Relaxed structures: R-3m B6O(01-12) on R-3 MgTiO3(01-12)

1 cell of B6O(01-12) on 1 of MgTiO3(01-12), with [01-1-1] along [2-1-10]; the film is strained by +1.4% and −1.7% in the plane and +0.1% along its normal. The learned potential PET-MAD placed the film on the substrate, for up to three pairs of terminations. DFT then relaxed up to 6 Å on each side of the interface, with the rest of the substrate held and the rest of the film rigid, and the same atoms of each slab alone.

The interface (60 B, 10 Mg, 40 O and 10 Ti atoms), relaxed in r2SCAN+rVV10:
120
Lattice="5.0446 0 0 0 5.4458 0 0 0 50.4" pbc="T T F"
O 4.338 3.89 7.137
O 3.439 1.094 7.262
Mg 2.654 2.95 7.567
Ti 4.856 0.079 7.662
O 1.063 1.642 8.132
O 1.584 4.521 8.284
Ti 2.415 0.558 9.015
Mg 0.066 3.153 9.027
O 4.203 5.251 9.384
O 3.238 2.476 9.507
O 1.809 0.663 10.77
O 0.849 3.347 10.907
Ti 2.535 2.595 11.203
Mg 5.041 5.286 11.223
O 3.511 3.998 11.943
O 4.061 1.432 12.029
Mg 2.522 0.131 12.754
Ti 0 2.844 12.759
O 1.681 2.078 13.048
O 0.697 4.775 13.163
O 4.348 2.989 14.488
O 3.364 0.241 14.603
Mg 2.522 2.188 14.898
Ti 0 4.92 14.892
O 0.984 0.886 15.623
O 1.538 3.769 15.72
Mg 0 2.467 16.445
Ti 2.522 5.181 16.451
O 4.203 4.414 16.74
O 3.219 1.666 16.855
O 1.826 5.325 18.18
O 0.842 2.578 18.295
Ti 2.522 1.811 18.584
Mg 0 4.525 18.59
O 3.516 3.215 19.309
O 4.063 0.65 19.422
Mg 2.558 4.808 20.147
Ti 5.027 2.05 20.161
O 1.677 1.307 20.43
O 0.732 4.011 20.545
O 4.291 2.276 21.847
O 3.421 4.912 22.02
Ti 0.073 4.132 22.225
Mg 2.523 1.383 22.29
O 1.039 0.081 22.976
O 1.419 2.886 23.146
Ti 2.523 4.282 23.803
Mg 0.172 1.606 24.268
O 3.611 0.462 24.551
O 3.876 3.146 24.611
B 1.681 4.516 25.659
B 3.206 5.42 25.826
B 3.284 3.616 25.851
O 1.111 1.769 26.125
B 1.687 0.523 26.628
B 1.686 3.027 26.593
B 0.776 4.502 27.112
B 4.166 4.53 27.06
B 3.207 0.51 27.527
B 3.206 3.064 27.519
O 3.823 1.789 27.979
B 1.686 3.6 28.317
B 1.688 5.407 28.326
B 3.197 4.51 28.55
B 4.516 1.784 29.295
B 0.973 0.884 29.544
B 0.976 2.677 29.54
O 3.889 4.505 29.873
B 4.49 0.357 30.329
B 4.494 3.21 30.33
B 1.882 1.783 30.767
B 3.542 1.784 30.8
B 0.931 0.359 31.239
B 0.932 3.208 31.236
O 1.536 4.506 31.682
B 4.455 0.884 32.029
B 4.451 2.68 32.032
B 0.912 1.784 32.28
B 2.232 4.506 32.999
B 3.736 3.609 33.248
B 3.737 5.402 33.246
O 1.609 1.783 33.596
B 2.216 0.487 34.041
B 2.212 3.08 34.04
B 1.263 4.506 34.51
B 4.648 4.506 34.478
B 3.698 0.485 34.947
B 3.698 3.082 34.95
O 4.303 1.783 35.393
B 2.176 3.607 35.74
B 2.172 5.403 35.743
B 3.679 4.507 35.991
B 4.998 1.783 36.709
B 1.457 0.886 36.959
B 1.458 2.679 36.957
O 4.375 4.506 37.307
B 4.978 0.357 37.751
B 4.982 3.21 37.752
B 2.37 1.783 38.189
B 4.029 1.784 38.221
B 1.419 0.359 38.661
B 1.42 3.208 38.657
O 2.036 4.506 39.092
B 4.936 0.881 39.453
B 4.934 2.688 39.454
B 1.395 1.784 39.684
B 2.726 4.508 40.414
B 4.225 3.624 40.663
B 4.224 5.391 40.661
O 2.108 1.784 40.982
B 2.708 0.515 41.432
B 2.705 3.055 41.435
B 0.113 4.509 41.893
B 1.737 4.51 41.923
B 4.266 0.566 42.369
B 4.267 3.003 42.368
O 4.874 1.786 42.708
B 2.772 3.698 43.034
B 2.773 5.319 43.029
B 4.145 4.51 43.296

The strained slab of R-3m B6O(01-12) alone (60 B and 10 O atoms), relaxed in r2SCAN+rVV10:
70
Lattice="5.0446 0 0 0 5.4458 0 0 0 30.72" pbc="T T F"
B 1.774 4.518 6.571
B 3.127 3.719 6.818
B 3.127 5.317 6.818
O 1.062 1.795 7.108
B 1.645 0.577 7.474
B 1.645 3.014 7.474
B 4.163 4.518 7.941
B 0.743 4.518 7.966
B 3.202 0.523 8.408
B 3.202 3.067 8.408
O 3.806 1.795 8.86
B 1.679 3.631 9.181
B 1.679 5.404 9.182
B 3.181 4.518 9.436
B 4.512 1.795 10.162
B 0.971 0.897 10.403
B 0.972 2.692 10.402
O 3.884 4.518 10.748
B 4.49 0.369 11.195
B 4.493 3.222 11.196
B 1.881 1.795 11.633
B 3.541 1.796 11.665
B 0.931 0.371 12.105
B 0.931 3.22 12.101
O 1.536 4.518 12.548
B 4.454 0.896 12.895
B 4.45 2.692 12.898
B 0.912 1.796 13.146
B 2.231 4.518 13.865
B 3.735 3.621 14.114
B 3.736 5.414 14.112
O 1.608 1.795 14.462
B 2.215 0.499 14.906
B 2.211 3.092 14.906
B 4.647 4.518 15.344
B 1.263 4.519 15.376
B 3.697 0.497 15.812
B 3.697 3.094 15.816
O 4.302 1.795 16.259
B 2.176 3.619 16.606
B 2.172 5.415 16.609
B 3.678 4.519 16.857
B 4.997 1.795 17.575
B 1.456 0.898 17.825
B 1.458 2.691 17.823
O 4.374 4.518 18.173
B 4.977 0.369 18.617
B 4.981 3.222 18.617
B 2.369 1.795 19.055
B 4.029 1.796 19.087
B 1.419 0.371 19.527
B 1.419 3.22 19.523
O 2.035 4.518 19.958
B 4.935 0.893 20.319
B 4.933 2.7 20.32
B 1.394 1.796 20.55
B 2.726 4.52 21.28
B 4.224 3.636 21.529
B 4.224 5.403 21.527
O 2.107 1.796 21.848
B 2.707 0.527 22.298
B 2.704 3.067 22.301
B 0.113 4.521 22.759
B 1.736 4.522 22.789
B 4.265 0.579 23.235
B 4.266 3.015 23.234
O 4.874 1.798 23.574
B 2.772 3.711 23.9
B 2.772 5.331 23.895
B 4.144 4.522 24.162
